Relaxed structures: P63/mmc Lu(10-10) on Pm-3m LaAlO3(100)

6 cells of Lu(10-10) on 8 of LaAlO3(100), with [0001] along [011]; the film is strained by +1.7% and −2.2% in the plane and −0.1% along its normal. The learned potential PET-MAD placed the film on the substrate, for up to three pairs of terminations. DFT then relaxed up to 6 Å on each side of the interface, with the rest of the substrate held and the rest of the film rigid, and the same atoms of each slab alone.

The interface (Al40La40Lu48O120), relaxed in r2SCAN+rVV10:
248
Lattice="7.5497 7.5497 0 -7.5497 7.5497 0 0 0 43.2" pbc="T T F"
Al -1.887 1.917 7.011
O 0.111 2.016 6.957
O -3.888 5.53 6.956
O 0.109 5.532 6.957
O 3.662 5.53 6.956
Al -1.887 5.633 7.011
O -1.888 7.549 6.968
O 5.662 7.549 6.968
Al -1.887 9.467 7.011
O -3.887 9.569 6.955
O 0.111 9.566 6.957
O 3.663 9.569 6.955
O 0.109 13.082 6.957
Al -1.887 13.183 7.011
O -1.886 3.774 7.057
Al -5.664 5.838 7.117
Al 1.886 5.838 7.117
Al -5.663 9.262 7.116
Al 1.887 9.262 7.116
O -1.886 11.324 7.057
O -5.662 7.55 7.246
O 1.888 7.55 7.246
La -3.708 3.777 8.831
La -0.067 3.776 8.832
La -3.701 7.551 8.837
La -0.074 7.551 8.837
La 3.849 7.551 8.837
La 7.475 7.551 8.837
La -3.708 11.326 8.831
La -0.067 11.325 8.832
O 1.887 2.134 8.86
O 1.887 5.41 8.859
O -1.889 5.715 8.853
O 5.661 5.715 8.853
O -1.889 9.38 8.853
O 5.661 9.38 8.853
O 1.887 9.683 8.86
O 1.887 12.959 8.859
O -5.663 7.548 10.626
O 1.886 7.548 10.626
O -0.007 1.874 10.741
Al 1.888 1.913 10.743
O -1.888 3.774 10.711
Al 1.888 5.634 10.743
O -3.768 5.678 10.74
O -0.007 5.672 10.741
O 3.781 5.678 10.74
O -3.768 9.418 10.741
O -0.007 9.423 10.741
O 3.782 9.418 10.741
Al 1.888 9.463 10.743
O -1.889 11.323 10.711
O -0.007 13.222 10.741
Al 1.888 13.184 10.743
Al -1.887 5.668 10.761
Al 5.662 5.668 10.761
O -1.883 7.549 10.771
O 5.666 7.549 10.771
Al -1.887 9.429 10.762
Al 5.662 9.429 10.762
O 1.892 3.774 10.877
O 1.892 11.323 10.877
La 0 0 12.624
O -1.887 1.887 12.624
O 1.887 1.887 12.624
La -3.775 3.775 12.624
La 0 3.775 12.624
La 3.775 3.775 12.624
O -5.662 5.662 12.624
O -1.887 5.662 12.624
O 1.887 5.662 12.624
O 5.662 5.662 12.624
La -3.775 7.55 12.624
La 0 7.55 12.624
La 3.775 7.55 12.624
O -1.887 9.437 12.624
O 1.887 9.437 12.624
La 0 11.325 12.624
Al -1.887 1.887 14.511
O 0 1.887 14.511
Al 1.887 1.887 14.511
O -1.887 3.775 14.511
O 1.887 3.775 14.511
Al -5.662 5.662 14.511
O -3.775 5.662 14.511
Al -1.887 5.662 14.511
O 0 5.662 14.511
Al 1.887 5.662 14.511
O 3.775 5.662 14.511
Al 5.662 5.662 14.511
O -5.662 7.55 14.511
O -1.887 7.55 14.511
O 1.887 7.55 14.511
O 5.662 7.55 14.511
O -3.775 9.437 14.511
Al -1.887 9.437 14.511
O 0 9.437 14.511
Al 1.887 9.437 14.511
O 3.775 9.437 14.511
O -1.887 11.325 14.511
O 1.887 11.325 14.511
O 0 13.212 14.511
La 0 0 16.399
O -1.887 1.887 16.399
O 1.887 1.887 16.399
La -3.775 3.775 16.399
La 0 3.775 16.399
La 3.775 3.775 16.399
O -5.662 5.662 16.399
O -1.887 5.662 16.399
O 1.887 5.662 16.399
O 5.662 5.662 16.399
La -3.775 7.55 16.399
La 0 7.55 16.399
La 3.775 7.55 16.399
O -1.887 9.437 16.399
O 1.887 9.437 16.399
La 0 11.325 16.399
Al -1.887 1.887 18.286
O 0 1.887 18.286
Al 1.887 1.887 18.286
O -1.887 3.775 18.286
O 1.887 3.775 18.286
Al -5.662 5.662 18.286
O -3.775 5.662 18.286
Al -1.887 5.662 18.286
O 0 5.662 18.286
Al 1.887 5.662 18.286
O 3.775 5.662 18.286
Al 5.662 5.662 18.286
O -5.662 7.55 18.286
O -1.887 7.55 18.286
O 1.887 7.55 18.286
O 5.662 7.55 18.286
O -3.775 9.437 18.286
Al -1.887 9.437 18.286
O 0 9.437 18.286
Al 1.887 9.437 18.286
O 3.775 9.437 18.286
O -1.887 11.325 18.286
O 1.887 11.325 18.286
O 0 13.212 18.286
O 1.883 1.9 20.176
La -0.001 3.774 20.155
O -1.891 5.663 20.172
O 1.919 5.651 20.169
O 5.658 5.664 20.208
La 3.779 7.543 20.185
La 7.545 7.545 20.15
La -3.773 7.553 20.166
La -0.001 7.552 20.191
O 1.885 9.444 20.192
O 5.668 9.409 20.172
O -1.885 9.464 20.174
La -3.768 11.328 20.15
La -0.004 11.329 20.198
La 3.77 11.325 20.191
O 1.861 13.202 20.174
O -1.914 3.754 22.035
O 0.016 5.641 22.019
O -3.794 5.676 22.034
O -5.673 7.555 22.017
O -1.869 7.571 22.035
O -3.762 9.432 22.044
O -0.012 1.901 22.058
Al 1.889 1.893 22.076
O 1.899 3.782 22.053
Al -5.664 5.663 22.066
Al -1.891 5.66 22.054
Al 1.881 5.661 22.058
O 3.77 5.667 22.126
O 1.868 7.519 22.051
O 5.671 7.554 22.116
Al -1.871 9.443 22.071
Al 1.883 9.43 22.079
O 3.792 9.427 22.064
Al 5.651 9.44 22.062
O -0.015 9.453 22.074
O -1.899 11.324 22.119
O 1.908 11.345 22.096
O 0.003 13.211 22.111
Al -1.88 13.207 22.153
La -7.509 7.577 23.789
La -3.794 11.287 23.796
La -0.067 3.827 23.869
O -1.884 5.664 23.886
La -3.723 7.502 23.862
O 1.897 9.389 23.916
La -0.022 7.529 24.033
La 3.668 7.639 23.951
O -5.651 9.433 23.981
La 3.75 11.339 24.035
O -1.832 1.911 24.109
O 1.851 5.591 24.102
O 5.655 5.681 24.122
O -5.639 5.796 24.058
O -1.956 9.408 24.1
La 0.171 11.197 24.062
O 1.869 11.421 26.023
O 0.439 3.464 26.126
Lu -1.563 1.703 26.271
Lu 2.05 5.318 26.27
Lu 5.654 5.654 26.301
Lu -5.851 5.998 26.276
Lu -2.197 9.628 26.269
Lu 1.849 1.965 26.787
Lu 3.489 11.071 27.404
Lu 0.251 7.791 27.49
Lu -0.742 4.515 27.587
Lu -3.134 6.923 27.623
Lu 0.299 11.046 27.557
Lu 3.561 7.768 27.712
Lu -3.646 11.448 29.002
Lu -0.094 14.991 28.985
Lu -2.312 2.476 29.697
Lu -5.05 5.235 29.715
Lu 1.326 6.094 29.7
Lu -1.44 8.88 29.691
Lu -4.52 8.333 30.337
Lu 1.898 9.443 30.315
Lu 0.712 3.074 30.38
Lu -1.879 5.697 30.514
Lu -0.634 11.983 30.521
Lu 4.449 6.904 30.584
Lu -1.241 1.267 32.534
Lu -3.757 3.783 32.534
Lu 2.534 5.042 32.534
Lu -6.274 6.3 32.534
Lu 0.017 7.558 32.534
Lu -2.499 10.075 32.534
Lu -0.609 4.412 33.517
Lu -3.126 6.929 33.517
Lu 3.165 8.187 33.517
Lu -5.642 9.446 33.517
Lu 0.649 10.704 33.517
Lu -1.868 13.22 33.517
Lu -2.49 2.529 35.382
Lu -5.007 5.045 35.382
Lu 1.284 6.304 35.382
Lu -7.523 7.562 35.382
Lu -1.232 8.82 35.382
Lu -3.749 11.337 35.382
Lu 0.656 3.16 36.379
Lu -1.861 5.676 36.379
Lu 4.431 6.934 36.379
Lu -4.378 8.193 36.379
Lu 1.914 9.451 36.379
Lu -0.603 11.968 36.379

The strained slab of P63/mmc Lu(10-10) alone (Lu48), relaxed in r2SCAN+rVV10:
48
Lattice="7.5497 7.5497 0 -7.5497 7.5497 0 0 0 23.04" pbc="T T F"
Lu -1.257 1.288 6.529
Lu -3.774 3.804 6.529
Lu 2.517 5.063 6.529
Lu -6.29 6.321 6.529
Lu 0.001 7.579 6.529
Lu -2.516 10.096 6.529
Lu 1.888 1.917 7.604
Lu -0.628 4.433 7.604
Lu 5.663 5.692 7.604
Lu -3.145 6.95 7.604
Lu 3.147 8.208 7.604
Lu 0.63 10.725 7.604
Lu 0 0.03 9.419
Lu -2.516 2.546 9.419
Lu 3.775 3.805 9.419
Lu -5.033 5.063 9.419
Lu 1.259 6.321 9.419
Lu -1.258 8.838 9.419
Lu 0.63 3.175 10.466
Lu -1.887 5.691 10.466
Lu 4.405 6.95 10.466
Lu -4.403 8.208 10.466
Lu 1.888 9.466 10.466
Lu -0.628 11.983 10.466
Lu -1.259 1.288 12.531
Lu -3.776 3.805 12.531
Lu 2.516 5.063 12.531
Lu -6.293 6.322 12.531
Lu -0.001 7.58 12.531
Lu -2.518 10.097 12.531
Lu 1.889 1.918 13.514
Lu -0.628 4.434 13.514
Lu 5.664 5.692 13.514
Lu -3.144 6.951 13.514
Lu 3.147 8.209 13.514
Lu 0.631 10.726 13.514
Lu 0.008 0.034 15.379
Lu -2.509 2.55 15.379
Lu 3.783 3.809 15.379
Lu -5.025 5.067 15.379
Lu 1.266 6.325 15.379
Lu -1.25 8.842 15.379
Lu 0.637 3.182 16.377
Lu -1.879 5.698 16.377
Lu 4.412 6.956 16.377
Lu -4.396 8.215 16.377
Lu 1.895 9.473 16.377
Lu -0.621 11.989 16.377
